Relaxed point defects in VCuKRbTe4 (P2/c)

Each is one defect in a periodic cell, named by the atoms that it adds and removes. Nearby atoms may have rearranged, and its site needn't be the most stable one. Unless it was free, the lattice is the bulk crystal's, which may come from another functional.

One Cu vacancy (Cu7K8Rb8Te32V8), relaxed in r2SCAN+rVV10:
63
Lattice="11.8852 0 0.0349 0 12.7081 0 -17.7852 0 14.1325" pbc="T T T"
Te 6.705 1.634 0.305
Te 9.686 4.575 0.337
Te 0.673 1.631 0.406
Te 3.734 4.471 0.451
V -0.795 3.077 1.768
V 5.263 3.077 1.791
Cu 8.176 3.118 1.797
Rb -0.73 7.701 1.786
Rb 5.198 7.701 1.773
K 2.234 11.248 1.78
K 8.176 11.265 1.797
Te 0.733 4.471 3.109
Te 3.795 1.631 3.154
Te -2.238 1.634 3.254
Te 6.667 4.575 3.258
Te -3.648 8.138 3.852
Te 2.29 8.111 3.875
Te -0.767 11.058 3.875
Te 5.16 11.06 3.891
K 0.795 1.48 5.246
K -5.211 1.489 5.302
Rb -2.171 4.941 5.274
Rb 3.716 4.903 5.26
Cu -5.197 9.573 5.302
V -2.221 9.602 5.31
Cu 0.75 9.561 5.321
V 3.721 9.584 5.323
Te -6.734 8.111 6.738
Te -3.674 11.069 6.739
Te -0.8 8.13 6.771
Te 2.274 11.054 6.758
Te -8.181 1.657 7.415
Te -2.222 1.675 7.42
Te -5.105 4.595 7.391
Te 0.842 4.601 7.404
V -9.634 3.126 8.839
Cu -6.659 3.168 8.846
Rb -9.626 7.766 8.833
K -6.659 11.228 8.846
V -3.684 3.126 8.852
Cu -0.716 3.183 8.863
Rb -3.692 7.766 8.859
K -0.716 11.255 8.863
Te -11.096 1.675 10.272
Te -5.136 1.657 10.277
Te -8.212 4.595 10.301
Te -2.274 4.601 10.323
Te -12.518 8.13 10.921
Te -6.583 8.111 10.954
Te -9.644 11.069 10.953
Te -3.706 11.054 10.969
K -14.113 1.48 12.446
K -8.107 1.489 12.389
Rb -11.147 4.941 12.417
Cu -14.067 9.561 12.371
V -11.096 9.602 12.381
Cu -8.121 9.573 12.389
V -5.153 9.584 12.404
Rb -5.148 4.903 12.467
Te -15.608 8.111 13.817
Te -9.669 8.138 13.84
Te -12.55 11.058 13.816
Te -6.592 11.06 13.836
